Relaxed surfaces of Ba4O3 (Pm-3m)

Miller indices refer to the conventional cell with roughly a = 5.6 Å. A slab's termination, or an adsorbate's site, needn't be the most stable one. Unless it was free, the lattice is the bulk crystal's, which may come from another functional.

A (100) slab (24 Ba and 18 O atoms), relaxed in r2SCAN with the first 14 atoms held:
42
Lattice="7.875 0 0 0 7.875 0 0 0 29.7212" pbc="T T F"
Ba 0 0 13.468
Ba 3.938 0 13.468
O 1.969 1.969 13.468
O 5.906 1.969 13.468
Ba 0 3.938 13.468
Ba 3.938 3.938 13.468
O 1.969 5.906 13.468
O 5.906 5.906 13.468
O 0 0 16.253
Ba 1.969 1.969 16.253
Ba 5.906 1.969 16.253
O 3.938 3.938 16.253
Ba 1.969 5.906 16.253
Ba 5.906 5.906 16.253
Ba 3.783 0.328 7.454
Ba 7.721 3.61 7.454
Ba 3.876 4.187 7.894
Ba 7.814 7.626 7.894
O 5.994 1.851 8.033
O 2.057 2.086 8.033
O 6.196 5.594 8.116
O 2.259 6.218 8.116
Ba 5.886 1.944 10.594
Ba 1.948 1.994 10.594
O 3.909 3.962 10.553
Ba 1.966 5.95 10.64
Ba 5.904 5.863 10.64
O 7.846 7.85 10.553
Ba 3.93 3.943 19.039
Ba 7.868 7.869 19.039
Ba 3.929 0.002 19.107
Ba 7.867 3.936 19.107
O 1.982 5.88 19.211
O 5.919 5.933 19.211
O 1.948 1.959 19.259
O 5.886 1.979 19.259
O 4.076 4.031 21.629
O 0.138 7.781 21.629
Ba 2.063 5.798 21.836
Ba 6 6.015 21.836
Ba 1.804 1.804 21.854
Ba 5.741 2.134 21.854

A (210) slab (40 Ba and 30 O atoms), relaxed in r2SCAN with the first 20 atoms held:
70
Lattice="11.137 0 0 0 12.4515 0 0 0 28.2515" pbc="T T F"
O 0 0 12.881
Ba 2.784 0 12.881
O 5.568 0 12.881
Ba 8.353 0 12.881
Ba 0 6.226 12.881
Ba 5.568 6.226 12.881
O 0 3.735 14.126
Ba 2.784 3.735 14.126
O 5.568 3.735 14.126
Ba 8.353 3.735 14.126
Ba 0 9.961 14.126
O 2.784 9.961 14.126
Ba 5.568 9.961 14.126
O 8.353 9.961 14.126
Ba 0 1.245 15.371
Ba 5.568 1.245 15.371
O 0 7.471 15.371
Ba 2.784 7.471 15.371
O 5.568 7.471 15.371
Ba 8.353 7.471 15.371
Ba 2.596 8.859 7.415
Ba 11.071 3.326 7.851
Ba 8.005 0.809 8.346
O 0.868 9.439 8.842
Ba 3.507 1.224 8.874
O 10.396 1.385 9.143
O 3.233 7.329 9.249
Ba 10.724 7.281 9.185
Ba 5.866 7.295 9.277
O 5.867 1.018 9.505
O 8.366 6.963 9.914
O 0.047 4.705 9.977
Ba 2.938 4.936 9.979
Ba 0.025 11.394 9.99
Ba 8.189 4.534 10.171
O 5.579 5.049 10.582
Ba 5.615 11.123 10.591
O 2.926 2.147 11.171
Ba 2.527 8.78 11.23
Ba 11.112 2.424 11.522
Ba 5.601 2.505 11.646
O 5.704 8.669 11.577
Ba 8.42 8.748 11.673
O 11.091 8.488 11.793
O 8.391 2.539 12.024
O 2.823 4.931 16.227
O 5.522 11.434 16.459
Ba 0.032 4.966 16.606
Ba 2.852 11.175 16.578
Ba 5.543 5.047 16.729
O 0.136 11.254 16.675
Ba 8.096 11.143 17.021
O 8.494 5.324 17.081
O 0.01 2.422 17.67
Ba 0.047 8.8 17.66
Ba 2.62 2.937 18.08
O 2.797 0.508 18.337
Ba 8.507 2.535 18.273
O 5.615 2.766 18.275
Ba 5.594 8.528 18.261
O 0.299 6.453 18.747
O 8.801 0.142 19.002
Ba 0.297 0.176 18.974
Ba 5.156 0.19 19.066
O 4.828 6.086 19.108
Ba 9.076 6.247 19.377
O 6.436 10.483 19.409
Ba 2.437 6.662 19.906
Ba 5.502 4.144 20.401
Ba 8.165 11.064 20.837

A (310) slab (48 Ba and 36 O atoms), relaxed in r2SCAN with the first 34 atoms held:
84
Lattice="11.137 0 0 0 17.6091 0 0 0 26.3655" pbc="T T F"
Ba 0 7.044 11.422
O 2.784 7.044 11.422
Ba 5.568 7.044 11.422
O 8.353 7.044 11.422
Ba 0 15.848 11.422
Ba 5.568 15.848 11.422
O 0 4.402 12.302
Ba 2.784 4.402 12.302
O 5.568 4.402 12.302
Ba 8.353 4.402 12.302
O 0 13.207 12.302
Ba 2.784 13.207 12.302
O 5.568 13.207 12.302
Ba 8.353 13.207 12.302
Ba 0 1.761 13.183
O 2.784 1.761 13.183
Ba 5.568 1.761 13.183
O 8.353 1.761 13.183
Ba 0 10.565 13.183
Ba 5.568 10.565 13.183
O 0 7.924 14.063
Ba 2.784 7.924 14.063
O 5.568 7.924 14.063
Ba 8.353 7.924 14.063
O 0 16.729 14.063
Ba 2.784 16.729 14.063
O 5.568 16.729 14.063
Ba 8.353 16.729 14.063
Ba 0 5.283 14.944
Ba 5.568 5.283 14.944
Ba 0 14.087 14.944
O 2.784 14.087 14.944
Ba 5.568 14.087 14.944
O 8.353 14.087 14.944
Ba 11.101 8.395 7.857
Ba 0.032 17.118 8.031
Ba 3.266 14.602 8.338
Ba 8.11 14.369 8.441
Ba 3.226 6.175 8.702
O 2.271 16.747 8.662
Ba 8.108 6.163 8.763
O 10.8 6.186 8.973
O 5.556 5.799 9.148
O 10.51 14.913 9.085
O 5.619 14.59 9.17
Ba 5.599 3.309 9.639
Ba 11.104 3.648 9.598
Ba 0.014 12.425 9.666
Ba 5.524 12.142 9.767
O 2.739 12.347 9.902
O 8.302 12.274 9.907
O 0.003 9.563 10.077
Ba 2.85 0.775 10.341
O 10.993 0.862 10.329
Ba 2.808 9.716 10.272
Ba 8.283 9.701 10.272
Ba 8.327 0.915 10.631
O 5.61 0.953 10.812
O 5.557 9.743 10.89
O 11.126 11.388 15.475
O 0.041 2.569 15.553
Ba 2.759 2.607 15.735
O 5.424 2.66 16.037
Ba 8.419 2.747 16.024
Ba 2.714 11.43 16.094
Ba 8.376 11.415 16.093
O 5.572 11.568 16.288
O 8.307 8.783 16.464
O 2.733 8.857 16.459
Ba 11.092 8.989 16.598
Ba 0.031 0.213 16.726
Ba 5.583 8.706 16.699
Ba 5.536 17.483 16.768
O 0.05 6.541 17.195
O 11.124 15.332 17.217
O 4.941 6.218 17.28
O 5.231 14.945 17.392
Ba 2.539 14.968 17.602
O 7.839 4.384 17.704
Ba 8.794 14.955 17.663
Ba 2.542 6.762 17.924
Ba 8.835 6.529 18.027
Ba 5.601 4.012 18.334
Ba 5.533 12.736 18.508

A (111) slab (16 Ba and 12 O atoms), relaxed in r2SCAN with the first 10 atoms held:
28
Lattice="7.875 0 0 3.9375 6.82 0 0 0 28.6599" pbc="T T F"
O 3.938 0 12.722
O 1.969 3.41 12.722
O 5.906 3.41 12.722
Ba 3.938 2.273 14.33
Ba 7.875 2.273 14.33
Ba 5.906 5.683 14.33
Ba 9.844 5.683 14.33
O 1.969 1.137 15.937
O 5.906 1.137 15.937
O 3.938 4.547 15.937
Ba 7.887 6.004 7.947
Ba 7.879 0.688 8.1
O 5.843 6.029 9.387
O 9.922 6.025 9.396
O 7.882 2.103 10.017
Ba 3.956 4.615 10.508
Ba 2.108 1.201 11.131
Ba 5.799 1.188 11.153
Ba 7.886 4.405 11.198
Ba 0.093 0.101 17.559
Ba 4.079 0.106 17.551
Ba 2.437 3.475 17.566
O 9.855 5.606 18.746
O 6.099 6.18 19.199
Ba 6.356 3.671 19.351
O 7.614 1.492 19.902
Ba 10.146 6.471 20.896
Ba 1.885 0.94 20.958

A (100) slab (8 Ba and 6 O atoms), relaxed in RPBE with the first 7 atoms held:
14
Lattice="5.6855 0 0 0 5.6855 0 0 0 24.3283" pbc="T T F"
O 0 0 10.743
Ba 2.843 0 10.743
Ba 0 2.843 10.743
Ba 0 0 13.586
O 2.843 0 13.586
O 0 2.843 13.586
Ba 2.843 2.843 13.586
Ba 2.843 2.843 7.666
Ba 0 0 8.02
O 2.843 0 8.157
O 0 2.843 8.157
O 0 0 16.156
Ba 2.843 0 16.354
Ba 0 2.843 16.354

A (100) slab (8 Ba and 6 O atoms), relaxed in RPBE with the first 7 atoms held:
14
Lattice="5.6855 0 0 0 5.6855 0 0 0 24.3283" pbc="T T F"
Ba 2.843 0 6.724
Ba 0 2.843 6.724
O 0 0 6.923
Ba 0 0 9.493
O 2.843 0 9.493
O 0 2.843 9.493
Ba 2.843 2.843 9.493
Ba 2.843 0 12.514
Ba 0 2.843 12.514
O 0 0 12.643
O 2.843 0 15.068
O 0 2.843 15.068
Ba 0 0 15.247
Ba 2.843 2.843 15.562
